Relaxed point defects in TiNbSbO6 (Cc)

Each is one defect in a periodic cell, named by the atoms that it adds and removes. Nearby atoms may have rearranged, and its site needn't be the most stable one. Unless it was free, the lattice is the bulk crystal's, which may come from another functional.

O in place of one Nb atom (Nb7O49Sb8Ti8, charge -1, atomic moments summing to 1.7 μB), loosely relaxed in r2SCAN:
72
Lattice="-8.0962 -2.433 -5.5504 -8.4651 -2.433 5.4961 -8.2807 7.2989 -0.0272" pbc="T T T"
O -11.747 0.266 -4.688
Nb -13.525 1.068 -4.616
Sb -16.434 3.47 -4.257
Ti -10.96 -1.278 -3.743
O -12.791 2.668 -3.569
Ti -10.952 3.388 -3.595
O -13.959 5.029 -3.462
O -17.585 2.099 -3.315
O -9.341 -0.382 -3.223
O -14.293 0.194 -3.171
O -10.476 -2.592 -2.388
O -15.355 2.919 -2.397
O -7.079 0.355 -2.31
O -10.432 2.172 -2.292
O -20.216 2.243 -1.957
O -11.85 -0.228 -1.919
Nb -5.24 1.187 -1.894
O -11.799 4.561 -1.911
Nb -13.494 3.628 -1.818
Nb -13.55 -1.185 -1.742
Sb -16.549 1.521 -1.501
Sb -8.258 -0.984 -1.402
Sb -8.228 3.862 -1.417
Ti -19.398 3.796 -1.03
Ti -11.014 6.165 -0.962
O -12.858 -2.705 -0.943
Ti -11.061 1.233 -0.86
O -4.58 -0.309 -0.849
O -12.909 2.115 -0.824
O -14.324 4.776 -0.603
O -17.715 -1.987 -0.537
O -17.75 2.796 -0.523
O -9.357 5.286 -0.526
O -14.357 -0.213 -0.364
O -9.42 0.349 -0.433
O -6.053 2.27 -0.44
O -15.434 2.115 0.347
O -15.591 -2.864 0.423
O -10.601 -2.283 0.404
O -7.162 -0.356 0.412
O -18.873 0.174 0.409
O -2.259 0.197 0.41
O -10.593 2.628 0.427
O -7.157 4.53 0.421
O -11.938 0.319 0.835
O -11.927 5.135 0.803
Nb -5.359 -1.236 0.933
O -20.349 2.591 0.908
Nb -13.71 1.185 1.007
O -21.65 3.077 1.048
Sb -16.644 -1.476 1.312
Sb -16.69 3.384 1.315
Sb -8.359 0.913 1.416
Ti -11.191 -1.326 1.804
Ti -11.156 3.594 1.816
O -4.715 0.328 1.903
O -13.006 2.763 1.933
O -12.941 -1.907 1.97
O -17.796 1.983 2.24
O -14.475 4.994 2.155
O -9.441 -0.478 2.335
O -14.517 0.249 2.368
O -15.537 2.7 3.053
O -10.654 -2.639 3.159
O -7.217 0.304 3.208
O -10.659 2.348 3.189
O -12.039 -0.158 3.642
Nb -13.846 3.756 3.7
Sb -8.329 -0.951 4.275
Ti -11.273 1.346 4.555
O -13.122 2.247 4.716
O -15.068 4.76 4.675

O in place of one Nb atom (Nb7O49Sb8Ti8, charge -3), loosely relaxed in r2SCAN:
72
Lattice="-8.0962 -2.433 -5.5504 -8.4651 -2.433 5.4961 -8.2807 7.2989 -0.0272" pbc="T T T"
O -11.729 0.228 -4.706
Nb -13.494 1.064 -4.599
Sb -16.357 3.497 -4.263
Ti -10.975 -1.288 -3.721
O -12.729 2.552 -3.53
O -14.009 4.764 -3.515
O -17.566 2.113 -3.341
O -9.339 -0.382 -3.243
O -14.315 0.184 -3.175
O -10.496 -2.58 -2.35
O -15.374 2.923 -2.393
O -7.087 0.373 -2.302
O -10.416 2.227 -2.294
O -20.137 2.232 -2.012
O -11.881 -0.23 -1.943
Nb -5.253 1.195 -1.914
O -11.826 4.576 -1.923
Nb -13.529 3.688 -1.824
Nb -13.614 -1.192 -1.746
Sb -16.576 1.53 -1.514
Sb -8.221 3.879 -1.45
Sb -8.285 -0.96 -1.426
O -12.887 -2.717 -0.973
Ti -19.443 3.78 -1
Ti -11.035 6.161 -0.954
O -4.62 -0.309 -0.859
Ti -11.091 1.267 -0.937
O -12.921 2.109 -0.856
O -22.936 2.213 -0.648
O -9.354 5.298 -0.552
O -17.697 -1.989 -0.547
O -9.429 0.378 -0.49
O -17.745 2.815 -0.53
O -14.351 4.737 -0.515
O -14.378 -0.217 -0.359
O -6.042 2.27 -0.448
O -15.437 2.122 0.342
O -10.638 -2.307 0.417
O -7.189 -0.37 0.429
O -18.823 0.158 0.39
O -2.295 0.183 0.424
O -10.599 2.644 0.405
O -7.141 4.513 0.434
O -15.571 -2.864 0.451
O -11.948 0.345 0.804
O -20.372 2.407 0.759
O -11.944 5.151 0.785
Nb -5.394 -1.236 0.963
Nb -13.681 1.196 1.003
Sb -16.636 -1.466 1.271
Sb -16.667 3.394 1.311
Sb -8.401 0.937 1.4
O -21.469 3.167 1.418
Ti -11.2 -1.31 1.806
Ti -19.438 1.005 1.811
Ti -11.145 3.609 1.798
O -13.012 -1.775 1.92
O -4.733 0.333 1.897
O -12.988 2.774 1.903
O -9.56 -0.395 2.21
O -17.766 1.994 2.226
O -14.441 5.053 2.266
O -14.532 0.329 2.394
O -10.744 -2.641 3.14
O -15.533 2.778 3.086
O -7.268 0.33 3.214
O -10.634 2.347 3.168
O -12.021 -0.164 3.643
Nb -13.773 3.752 3.781
Sb -8.312 -1.048 4.32
Ti -11.227 1.31 4.532
O -13.076 2.188 4.72

O in place of one Nb atom (Nb7O49Sb8Ti8, charge -5), loosely relaxed in r2SCAN:
72
Lattice="-8.0962 -2.433 -5.5504 -8.4651 -2.433 5.4961 -8.2807 7.2989 -0.0272" pbc="T T T"
O -11.722 0.275 -4.705
Nb -13.453 1.063 -4.659
Sb -16.46 3.358 -4.3
Ti -10.93 -1.435 -3.681
O -12.835 2.787 -3.692
O -9.31 -0.398 -3.275
O -17.587 1.982 -3.323
O -14.246 0.172 -3.235
O -14.999 5.017 -3.085
O -13.636 5.486 -3.132
O -10.458 -2.612 -2.376
O -10.443 2.254 -2.4
O -15.331 2.662 -2.427
O -7.116 0.42 -2.304
Nb -13.666 3.848 -2.051
O -11.849 -0.231 -1.967
Nb -5.246 1.153 -1.991
O -20.124 2.2 -2.001
O -11.723 4.567 -1.939
Nb -13.557 -1.186 -1.797
Sb -8.344 -0.969 -1.468
Sb -16.544 1.444 -1.453
Sb -8.2 3.85 -1.521
O -12.855 -2.718 -0.981
Ti -11.124 1.388 -1.031
Ti -11.046 6.095 -1.038
O -4.607 -0.316 -0.864
O -12.906 2.186 -0.928
Ti -19.474 3.686 -0.828
O -17.692 -2.012 -0.559
O -17.588 2.92 -0.623
O -9.36 5.228 -0.605
O -14.351 -0.172 -0.451
O -9.412 0.469 -0.523
O -22.795 2.137 -0.469
O -5.988 2.268 -0.503
O -14.305 4.641 -0.443
O -15.45 2.07 0.338
O -15.523 -2.767 0.4
O -10.536 -2.197 0.357
O -7.156 -0.358 0.433
O -18.826 0.141 0.358
O -2.272 0.137 0.394
O -10.586 2.669 0.375
O -7.184 4.429 0.38
O -19.886 2.637 0.666
O -11.927 0.342 0.789
O -11.923 5.15 0.801
Nb -5.387 -1.276 0.935
Nb -13.617 1.235 0.898
Sb -16.65 3.408 1.242
Sb -16.651 -1.441 1.269
Sb -8.399 0.963 1.318
Ti -19.47 1.187 1.683
Ti -11.152 -1.308 1.792
Ti -11.168 3.571 1.795
O -12.94 -1.854 1.88
O -4.714 0.317 1.872
O -13.019 2.804 1.859
O -9.515 -0.368 2.215
O -17.694 1.978 2.162
O -14.441 0.293 2.296
O -14.434 5.127 2.343
O -10.672 -2.655 3.097
O -10.704 2.255 3.12
O -15.513 2.8 3.096
O -7.249 0.379 3.201
O -12.001 -0.225 3.636
Nb -13.788 3.769 3.787
Sb -8.292 -0.984 4.287
Ti -11.246 1.285 4.541
O -13.073 2.165 4.658

O in place of one Nb atom (Nb7O49Sb8Ti8, charge +2, atomic moments summing to 0.9 μB), loosely relaxed in r2SCAN:
72
Lattice="-8.0962 -2.433 -5.5504 -8.4651 -2.433 5.4961 -8.2807 7.2989 -0.0272" pbc="T T T"
O -11.792 0.243 -4.724
Nb -13.554 1.1 -4.588
Sb -16.443 3.449 -4.228
Ti -11.025 -1.211 -3.611
O -12.782 2.65 -3.577
O -13.983 4.941 -3.619
O -17.656 2.135 -3.273
O -9.375 -0.354 -3.201
O -14.266 0.139 -3.192
O -6.967 0.271 -2.395
O -15.338 2.892 -2.446
O -10.423 2.246 -2.294
O -10.477 -2.527 -2.201
O -20.511 2.445 -2.111
O -11.876 -0.209 -1.981
O -11.835 4.668 -1.978
Nb -5.248 1.148 -1.873
Nb -13.448 3.676 -1.838
Nb -13.563 -1.25 -1.693
Sb -16.513 1.52 -1.506
Sb -8.215 -0.995 -1.415
Sb -8.371 3.837 -1.431
Ti -19.452 3.682 -1.044
Ti -11.026 1.241 -0.922
O -12.864 2.142 -0.808
O -14.358 4.879 -0.76
Ti -10.982 6.302 -0.834
O -4.582 -0.277 -0.668
O -12.596 -2.466 -0.623
O -17.773 -1.986 -0.582
O -5.973 2.246 -0.494
O -17.708 2.817 -0.5
O -9.496 5.19 -0.463
O -14.404 -0.15 -0.435
O -9.389 0.36 -0.432
O -7.106 -0.277 0.345
O -15.439 2.2 0.324
O -15.764 -3.044 0.354
O -18.89 0.177 0.399
O -10.569 2.566 0.448
O -7.217 4.477 0.378
O -2.321 0.075 0.639
O -12.023 5.067 0.738
O -11.909 0.192 0.84
O -20.379 2.556 0.773
Nb -5.439 -1.302 0.947
Nb -13.644 1.154 0.939
O -21.699 3.031 0.924
O -9.853 -2.542 0.995
Sb -16.671 -1.535 1.223
Sb -8.272 1.023 1.329
Sb -16.718 3.385 1.281
O -15.014 4.727 1.739
Ti -11.163 3.595 1.765
Ti -19.448 1.007 1.853
O -13.088 2.772 1.929
Ti -11.047 -1.213 1.98
O -4.748 0.175 2.034
O -17.905 2.141 2.246
O -12.462 -2.242 2.316
O -14.375 0.113 2.269
O -9.343 -0.281 2.379
O -15.674 2.659 2.961
O -7.125 0.206 3.219
O -10.769 2.441 3.214
O -11.967 -0.157 3.556
Nb -14.001 3.721 3.574
O -9.987 -2.227 3.692
Sb -8.464 -0.961 4.142
O -15.342 4.857 4.317
Ti -11.308 1.372 4.544
O -13.246 2.357 4.671

O in place of one Nb atom (Nb7O49Sb8Ti8, charge -2, atomic moments summing to 0.9 μB), loosely relaxed in r2SCAN:
72
Lattice="-8.0962 -2.433 -5.5504 -8.4651 -2.433 5.4961 -8.2807 7.2989 -0.0272" pbc="T T T"
O -11.734 0.26 -4.68
Nb -13.512 1.054 -4.628
Sb -16.419 3.475 -4.291
Ti -10.968 -1.278 -3.731
O -12.799 2.661 -3.577
Ti -10.96 3.391 -3.601
O -13.926 5.063 -3.424
O -9.327 -0.395 -3.253
O -17.576 2.108 -3.334
O -14.281 0.212 -3.157
O -10.476 -2.587 -2.39
O -15.357 2.933 -2.406
O -7.079 0.369 -2.317
O -10.451 2.171 -2.314
O -20.152 2.225 -1.955
O -11.87 -0.249 -1.931
Nb -5.227 1.191 -1.899
O -11.8 4.548 -1.913
Nb -13.612 -1.205 -1.751
Nb -13.499 3.618 -1.815
Sb -16.566 1.533 -1.523
Sb -8.253 -0.983 -1.435
Sb -8.226 3.873 -1.43
O -12.877 -2.725 -0.977
Ti -19.408 3.793 -1.037
Ti -11.043 6.169 -0.96
O -4.611 -0.329 -0.857
Ti -11.075 1.2 -0.886
O -12.922 2.096 -0.851
O -22.899 2.128 -0.58
O -17.714 -1.975 -0.546
O -9.412 0.358 -0.502
O -17.736 2.815 -0.533
O -14.317 4.72 -0.543
O -9.366 5.293 -0.539
O -14.372 -0.224 -0.354
O -6.061 2.246 -0.421
O -15.559 -2.842 0.41
O -10.621 -2.289 0.394
O -7.181 -0.392 0.416
O -18.876 0.192 0.395
O -2.294 0.189 0.409
O -15.436 2.111 0.357
O -10.59 2.617 0.4
O -7.185 4.481 0.427
O -11.948 0.325 0.792
O -11.938 5.136 0.801
O -20.365 2.576 0.899
Nb -5.385 -1.252 0.962
Nb -13.712 1.181 1.012
O -21.567 3.211 1.193
Sb -16.619 -1.475 1.286
Sb -16.677 3.393 1.316
Sb -8.371 0.937 1.39
Ti -11.178 -1.306 1.791
Ti -11.153 3.581 1.792
O -12.991 -1.82 1.939
O -4.732 0.327 1.889
O -12.978 2.751 1.884
O -9.55 -0.38 2.211
O -17.797 1.998 2.226
O -14.457 5.053 2.275
O -14.528 0.305 2.411
O -10.732 -2.644 3.133
O -15.555 2.766 3.087
O -7.273 0.351 3.201
O -10.633 2.353 3.172
O -12.026 -0.169 3.648
Nb -13.796 3.737 3.761
Sb -8.362 -1.006 4.298
Ti -11.239 1.343 4.547
O -13.097 2.168 4.705

O in place of one Nb atom (Nb7O49Sb8Ti8, charge -4, atomic moments summing to 0.9 μB), loosely relaxed in r2SCAN:
72
Lattice="-8.0962 -2.433 -5.5504 -8.4651 -2.433 5.4961 -8.2807 7.2989 -0.0272" pbc="T T T"
O -11.71 0.271 -4.699
Nb -13.439 1.047 -4.657
Sb -16.464 3.336 -4.338
Ti -10.919 -1.435 -3.667
O -12.833 2.792 -3.702
O -9.305 -0.391 -3.265
O -17.588 2.014 -3.341
O -13.663 5.423 -3.303
O -14.241 0.179 -3.219
O -14.949 5.088 -3.082
O -10.468 -2.603 -2.362
O -10.466 2.254 -2.399
O -15.315 2.68 -2.425
O -7.105 0.427 -2.305
O -11.85 -0.232 -1.954
Nb -5.236 1.171 -1.967
O -20.125 2.204 -2.003
Nb -13.611 3.741 -1.989
O -11.747 4.568 -1.934
Nb -13.557 -1.183 -1.785
Sb -16.544 1.447 -1.465
Sb -8.192 3.837 -1.523
Sb -8.337 -0.924 -1.447
O -12.871 -2.721 -0.975
Ti -11.093 1.371 -1.024
Ti -11.052 6.113 -1.025
O -4.612 -0.334 -0.882
O -12.921 2.191 -0.943
Ti -19.482 3.681 -0.829
O -17.696 -2.009 -0.562
O -17.599 2.907 -0.615
O -9.352 5.234 -0.591
O -9.411 0.467 -0.518
O -22.766 2.133 -0.456
O -5.996 2.252 -0.473
O -14.288 4.667 -0.497
O -14.355 -0.175 -0.43
O -18.821 0.151 0.341
O -15.444 2.077 0.332
O -15.532 -2.779 0.395
O -10.545 -2.204 0.362
O -7.171 -0.365 0.431
O -2.254 0.119 0.41
O -10.6 2.669 0.364
O -7.182 4.418 0.372
O -19.917 2.646 0.677
O -11.938 0.342 0.782
O -11.935 5.15 0.797
Nb -5.386 -1.264 0.949
Nb -13.638 1.215 0.929
Sb -16.646 3.414 1.243
Sb -16.651 -1.437 1.258
Sb -8.379 0.966 1.364
Ti -19.464 1.193 1.671
Ti -11.156 -1.304 1.785
O -13.012 2.799 1.842
Ti -11.177 3.572 1.788
O -12.952 -1.867 1.896
O -4.714 0.317 1.872
O -9.52 -0.37 2.214
O -17.702 1.99 2.17
O -14.459 0.308 2.33
O -14.442 5.113 2.329
O -10.683 -2.647 3.109
O -10.687 2.274 3.111
O -15.517 2.801 3.101
O -7.254 0.382 3.197
O -12.003 -0.215 3.626
Nb -13.784 3.758 3.787
Sb -8.308 -0.983 4.281
Ti -11.239 1.303 4.532
O -13.07 2.152 4.655

O in place of one Sb atom (Nb8O49Sb7Ti8, charge +1), loosely relaxed in r2SCAN:
72
Lattice="-8.0962 -2.433 -5.5504 -8.4651 -2.433 5.4961 -8.2807 7.2989 -0.0272" pbc="T T T"
O -11.843 0.19 -4.753
Nb -13.48 1.138 -4.554
Sb -16.454 3.404 -4.217
Ti -10.931 -1.36 -3.746
O -12.814 2.686 -3.609
O -9.472 -0.327 -3.539
O -14.367 0.035 -3.279
O -17.572 2.001 -3.302
O -14.279 5.092 -3.175
O -10.443 -2.663 -2.408
O -15.332 2.761 -2.396
O -10.506 2.282 -2.329
O -7.477 0.699 -2.225
O -20.127 2.165 -1.996
O -11.864 4.573 -1.975
O -11.829 -0.245 -1.942
Nb -13.483 -1.195 -1.813
Nb -5.19 1.294 -1.771
Nb -13.623 3.741 -1.813
Sb -16.53 1.429 -1.487
O -8.302 -0.058 -1.442
Sb -8.216 3.864 -1.398
Ti -19.29 3.716 -1.047
Ti -11.045 6.131 -0.967
O -12.91 -2.784 -0.863
O -4.677 -0.343 -0.861
Ti -11.135 1.37 -0.94
O -12.89 2.119 -0.859
O -17.663 -2.043 -0.645
O -9.055 0.743 -0.611
O -17.675 2.779 -0.55
O -14.317 -0.21 -0.467
O -6.104 2.259 -0.481
O -9.383 5.262 -0.532
O -22.665 2.201 -0.445
O -14.376 4.605 -0.38
O -15.51 -2.845 0.385
O -10.595 -2.291 0.367
O -2.308 0.138 0.354
O -15.432 2.013 0.377
O -10.541 2.547 0.429
O -7.171 4.472 0.411
O -18.692 0.006 0.499
O -7.024 -0.269 0.663
O -11.917 0.231 0.802
O -20.248 2.621 0.794
O -11.907 5.082 0.781
Nb -13.65 -3.719 0.945
Nb -5.427 -1.254 0.968
Nb -13.675 1.131 0.962
Sb -16.822 -1.47 1.12
Sb -16.622 3.378 1.273
Sb -8.21 0.973 1.546
Ti -11.115 -1.338 1.755
Ti -19.411 1.125 1.816
Ti -11.171 3.61 1.761
O -13.048 -2.133 1.899
O -12.985 2.695 1.905
O -4.677 0.251 1.975
O -17.77 2.011 2.202
O -9.437 -0.467 2.253
O -14.479 0.101 2.295
O -14.444 5.048 2.357
O -10.719 -2.63 3.125
O -15.507 2.771 3.139
O -10.676 2.291 3.196
O -7.29 0.351 3.274
O -12.014 -0.248 3.586
Nb -13.767 3.713 3.704
Sb -8.443 -1.074 4.115
Ti -11.275 1.359 4.558
O -13.052 2.142 4.704

O in place of one Sb atom (Nb8O49Sb7Ti8, charge -1), loosely relaxed in r2SCAN:
72
Lattice="-8.0962 -2.433 -5.5504 -8.4651 -2.433 5.4961 -8.2807 7.2989 -0.0272" pbc="T T T"
O -11.761 0.242 -4.673
Nb -13.458 1.148 -4.569
Sb -16.433 3.41 -4.198
Ti -11.035 -1.377 -3.704
O -12.832 2.756 -3.652
O -17.558 1.997 -3.311
O -14.295 0.194 -3.182
O -14.26 5.077 -3.183
O -9.373 -0.321 -3.066
O -6.909 0.462 -2.511
O -10.541 -2.708 -2.426
O -10.538 2.281 -2.424
O -15.365 2.814 -2.373
O -11.885 -0.261 -1.924
O -20.107 2.133 -1.945
O -11.863 4.629 -1.923
Nb -13.568 -1.163 -1.775
Nb -5.348 1.208 -1.77
Nb -13.577 3.732 -1.827
O -9.063 -0.662 -1.65
Sb -16.535 1.446 -1.452
Sb -8.241 3.906 -1.432
Ti -11.113 1.374 -1.001
Ti -19.326 3.738 -0.987
Ti -11.046 6.175 -0.96
O -12.944 -2.779 -0.886
O -12.947 2.102 -0.914
O -4.596 -0.334 -0.817
O -9.394 0.42 -0.784
O -17.719 -2.076 -0.502
O -17.673 2.832 -0.548
O -9.386 5.276 -0.519
O -14.355 -0.252 -0.356
O -22.616 2.187 -0.409
O -6.086 2.207 -0.37
O -14.323 4.586 -0.363
O -18.893 0.195 0.309
O -10.58 2.607 0.345
O -15.463 -2.833 0.394
O -10.627 -2.252 0.381
O -2.272 0.213 0.432
O -15.45 2.051 0.391
O -7.168 4.485 0.416
O -7.067 -0.341 0.555
O -11.926 0.287 0.804
O -20.226 2.705 0.789
O -11.894 5.132 0.842
Nb -13.652 -3.681 0.972
Nb -5.45 -1.277 0.962
Nb -13.646 1.192 0.974
Sb -16.631 3.425 1.292
Sb -16.503 -1.447 1.419
Sb -8.255 0.948 1.387
Ti -19.418 1.125 1.707
Ti -11.141 -1.274 1.791
Ti -11.15 3.603 1.758
O -12.964 -2.107 1.871
O -4.716 0.32 1.939
O -12.991 2.792 1.869
O -9.459 -0.426 2.223
O -17.765 2.037 2.199
O -14.385 0.332 2.407
O -14.412 5.101 2.398
O -10.669 2.229 3.113
O -15.543 2.841 3.147
O -10.669 -2.599 3.162
O -7.324 0.448 3.225
O -12.027 -0.264 3.545
Nb -13.735 3.695 3.742
Sb -8.48 -0.978 4.121
Ti -11.244 1.254 4.489
O -13.105 2.077 4.643

O in place of one Sb atom (Nb8O49Sb7Ti8, charge -3), loosely relaxed in r2SCAN:
72
Lattice="-8.0962 -2.433 -5.5504 -8.4651 -2.433 5.4961 -8.2807 7.2989 -0.0272" pbc="T T T"
O -11.766 0.213 -4.728
Nb -13.443 1.119 -4.605
Sb -16.411 3.37 -4.203
Ti -10.872 -1.329 -3.673
O -12.877 2.746 -3.705
O -9.317 -0.477 -3.433
O -17.563 1.992 -3.309
O -14.254 0.184 -3.2
O -14.268 5.03 -3.196
O -6.881 0.365 -2.539
O -10.62 2.303 -2.482
O -10.508 -2.696 -2.375
O -15.361 2.777 -2.382
O -11.806 -0.292 -1.958
O -20.111 2.128 -1.96
O -11.87 4.61 -1.959
Nb -13.523 -1.195 -1.83
Nb -5.367 1.177 -1.807
Nb -13.536 3.671 -1.805
Sb -16.527 1.413 -1.459
Sb -8.24 3.893 -1.473
O -9.04 1.115 -1.156
Ti -19.324 3.729 -0.96
O -12.919 -2.78 -0.881
Ti -10.925 1.246 -0.948
O -12.888 2.079 -0.918
Ti -11.044 6.151 -0.906
O -4.61 -0.355 -0.832
O -17.671 -2.037 -0.598
O -17.668 2.796 -0.56
O -9.394 5.226 -0.529
O -14.308 -0.237 -0.43
O -22.621 2.178 -0.437
O -6.101 2.2 -0.421
O -14.306 4.571 -0.382
O -9.499 0.064 -0.23
O -18.913 0.164 0.275
O -15.435 -2.827 0.369
O -10.604 -2.317 0.431
O -2.278 0.137 0.409
O -15.447 2.026 0.363
O -10.63 2.628 0.36
O -7.177 4.445 0.389
O -7.056 -0.315 0.566
O -11.911 0.252 0.806
O -20.248 2.694 0.762
O -11.895 5.125 0.814
Nb -13.606 1.158 0.923
Nb -13.673 -3.711 0.982
Nb -5.446 -1.232 0.957
Sb -16.62 3.413 1.258
Sb -16.59 -1.526 1.444
Sb -8.341 0.911 1.386
Ti -19.426 1.084 1.719
Ti -11.168 3.604 1.754
O -12.945 -2.136 1.868
Ti -11.123 -1.343 1.864
O -4.698 0.291 1.941
O -13.01 2.779 1.853
O -17.768 2.043 2.159
O -9.444 -0.498 2.31
O -14.359 0.293 2.358
O -14.411 5.082 2.368
O -10.688 2.215 3.088
O -15.549 2.845 3.121
O -10.668 -2.659 3.166
O -7.266 0.385 3.23
O -12.013 -0.307 3.531
Nb -13.732 3.684 3.709
Sb -8.426 -0.996 4.146
Ti -11.224 1.235 4.479
O -13.119 2.06 4.6

O in place of one Sb atom (Nb8O49Sb7Ti8, charge -5), loosely relaxed in r2SCAN:
72
Lattice="-8.0962 -2.433 -5.5504 -8.4651 -2.433 5.4961 -8.2807 7.2989 -0.0272" pbc="T T T"
O -11.845 0.304 -4.698
Nb -13.628 1.303 -4.529
Sb -16.251 3.559 -3.888
Ti -10.959 -1.188 -3.75
O -12.652 2.799 -3.69
O -9.391 -0.342 -3.378
O -14.249 -0.054 -3.34
O -17.548 2.107 -3.282
O -14.319 5.008 -3.29
O -14.804 2.274 -3.046
O -10.496 -2.605 -2.368
O -7.003 0.509 -2.444
O -10.423 2.318 -2.361
Nb -13.607 -1.153 -1.853
O -11.868 -0.213 -1.922
O -20.151 2.225 -1.948
Nb -13.678 3.677 -1.855
O -11.969 4.639 -1.937
Nb -5.415 1.262 -1.761
O -15.996 3.642 -1.768
Sb -8.259 3.963 -1.455
Sb -16.533 1.691 -1.417
Ti -10.985 1.286 -0.959
Ti -19.342 3.845 -0.981
O -12.939 2.144 -0.908
Ti -11.074 6.146 -0.874
O -12.941 -2.742 -0.845
O -4.668 -0.27 -0.816
O -17.721 -1.999 -0.598
O -9.49 5.255 -0.633
O -22.636 2.274 -0.471
O -14.313 -0.152 -0.422
O -9.46 0.521 -0.416
O -6.119 2.299 -0.398
O -17.89 2.746 -0.352
O -14.178 4.639 -0.321
O -7.18 4.583 0.212
O -15.511 -2.822 0.431
O -10.662 -2.189 0.425
O -18.859 0.184 0.359
O -2.325 0.258 0.38
O -15.46 2.153 0.443
O -10.652 2.728 0.387
O -7.105 -0.262 0.595
O -11.93 0.34 0.845
O -20.272 2.736 0.847
O -11.868 5.229 0.849
Nb -13.623 1.234 0.937
Nb -13.646 -3.638 0.95
Nb -5.483 -1.185 0.962
Sb -8.463 0.994 1.239
Sb -16.674 3.509 1.303
Sb -16.623 -1.457 1.452
Ti -19.381 1.132 1.764
Ti -11.145 3.696 1.779
O -13.038 -2.06 1.886
Ti -11.16 -1.285 1.899
O -13.01 2.855 1.87
O -4.656 0.278 1.987
O -17.766 2.12 2.221
O -9.48 -0.417 2.262
O -14.381 0.376 2.372
O -14.454 5.131 2.375
O -15.569 2.92 3.107
O -10.743 -2.6 3.158
O -10.75 2.309 3.162
O -7.271 0.373 3.329
O -12.058 -0.232 3.555
Nb -13.748 3.739 3.706
Sb -8.469 -0.956 4.167
Ti -11.276 1.293 4.546
O -13.138 2.148 4.671

O in place of one Sb atom (Nb8O49Sb7Ti8, charge -2, atomic moments summing to 0.9 μB), loosely relaxed in r2SCAN:
72
Lattice="-8.0962 -2.433 -5.5504 -8.4651 -2.433 5.4961 -8.2807 7.2989 -0.0272" pbc="T T T"
O -11.797 0.206 -4.76
Nb -13.458 1.115 -4.603
Sb -16.42 3.4 -4.184
Ti -10.892 -1.311 -3.7
O -12.828 2.702 -3.651
O -9.371 -0.383 -3.46
O -14.338 0.091 -3.263
O -17.567 2.016 -3.294
O -14.24 5.042 -3.191
O -6.974 0.432 -2.517
O -10.481 -2.635 -2.361
O -10.508 2.222 -2.426
O -15.344 2.779 -2.384
O -11.904 -0.23 -2.041
O -20.12 2.16 -1.952
O -11.852 4.587 -1.935
Nb -13.512 -1.197 -1.815
Nb -5.408 1.18 -1.817
Nb -13.551 3.7 -1.794
Sb -16.532 1.441 -1.458
Sb -8.247 3.903 -1.427
Ti -11.002 1.288 -0.987
Ti -19.301 3.753 -0.969
O -12.909 -2.779 -0.87
O -9.613 -0.245 -0.923
O -12.884 2.085 -0.92
Ti -11.062 6.165 -0.909
O -4.635 -0.338 -0.837
O -17.695 -2.05 -0.632
O -9.066 0.936 -0.584
O -17.667 2.807 -0.546
O -9.391 5.268 -0.519
O -14.305 -0.227 -0.428
O -22.629 2.185 -0.442
O -6.127 2.23 -0.441
O -14.345 4.61 -0.394
O -18.906 0.156 0.315
O -10.658 2.698 0.338
O -15.467 -2.861 0.374
O -10.623 -2.307 0.436
O -2.277 0.162 0.399
O -15.422 2.041 0.37
O -7.179 4.473 0.411
O -7.082 -0.25 0.636
O -11.867 0.271 0.769
O -20.238 2.666 0.787
O -11.914 5.158 0.819
Nb -13.6 1.169 0.923
Nb -13.658 -3.709 0.963
Nb -5.462 -1.225 0.961
Sb -16.613 3.396 1.288
Sb -16.603 -1.481 1.372
Sb -8.205 1.033 1.6
Ti -19.424 1.089 1.714
Ti -11.172 3.626 1.745
O -12.984 -2.123 1.863
Ti -11.12 -1.302 1.862
O -13.006 2.779 1.863
O -4.694 0.272 1.957
O -9.435 -0.451 2.228
O -17.768 2.014 2.184
O -14.363 0.287 2.341
O -14.434 5.065 2.358
O -10.696 2.244 3.104
O -15.552 2.82 3.14
O -10.684 -2.624 3.171
O -7.279 0.354 3.295
O -12.028 -0.28 3.504
Nb -13.724 3.698 3.71
Sb -8.476 -1.051 4.17
Ti -11.255 1.227 4.456
O -13.123 2.075 4.628

Ti in place of one O atom (Nb8O47Sb8Ti9, charge +2), loosely relaxed in r2SCAN:
72
Lattice="-8.0962 -2.433 -5.5504 -8.4651 -2.433 5.4961 -8.2807 7.2989 -0.0272" pbc="T T T"
O -11.762 0.222 -4.767
Nb -13.446 1.162 -4.565
Sb -16.418 3.317 -4.22
Ti -10.941 -1.325 -3.728
O -12.754 2.7 -3.56
O -17.532 1.906 -3.351
O -9.33 -0.337 -3.248
O -14.286 0.165 -3.236
O -14.321 5.09 -3.218
O -10.459 -2.624 -2.397
O -7.052 0.398 -2.375
O -15.384 2.755 -2.415
O -11.869 -0.271 -2.079
O -20.158 2.206 -1.964
O -10.44 2.522 -2.006
O -11.958 4.76 -2.018
Nb -13.654 -1.251 -1.856
Nb -13.669 3.724 -1.86
Nb -5.293 1.287 -1.804
Sb -8.091 3.801 -1.565
Sb -8.223 -0.945 -1.439
Sb -16.504 1.385 -1.416
Ti -11.142 0.993 -0.98
Ti -19.305 3.791 -0.969
Ti -11.086 6.307 -0.958
O -12.894 -2.744 -0.881
O -4.632 -0.271 -0.845
O -12.701 2.262 -0.771
O -17.67 2.795 -0.572
Ti -11.105 3.709 -0.601
O -9.511 4.956 -0.589
O -17.69 -2.066 -0.518
O -14.216 -0.128 -0.488
O -9.387 0.422 -0.495
O -22.688 2.231 -0.396
O -6.067 2.246 -0.432
O -14.4 4.686 -0.432
O -15.387 2.086 0.34
O -7.119 4.484 0.344
O -15.418 -2.76 0.357
O -10.547 -2.237 0.361
O -7.143 -0.325 0.417
O -18.866 0.114 0.439
O -2.207 0.2 0.401
O -11.919 5.031 0.696
O -11.842 0.337 0.761
O -20.226 2.677 0.772
Nb -13.679 -3.658 0.957
Nb -5.402 -1.266 0.952
Nb -13.637 1.232 0.965
Sb -16.656 3.432 1.239
Sb -16.645 -1.438 1.272
Sb -8.367 1.005 1.337
Ti -19.426 1.187 1.728
Ti -11.113 -1.311 1.827
O -12.973 -2.088 1.867
O -4.688 0.291 1.904
O -12.981 2.743 1.952
O -9.464 -0.405 2.247
O -17.713 1.998 2.153
Ti -11.187 3.64 2.202
O -14.438 0.248 2.315
O -14.386 5.105 2.383
O -10.574 -2.589 3.102
O -15.544 2.869 3.101
O -7.295 0.385 3.177
O -10.603 2.179 3.181
O -12.007 -0.256 3.522
Nb -13.839 3.719 3.767
Sb -8.484 -1.007 4.093
Ti -11.273 1.242 4.586
O -13.065 2.132 4.673
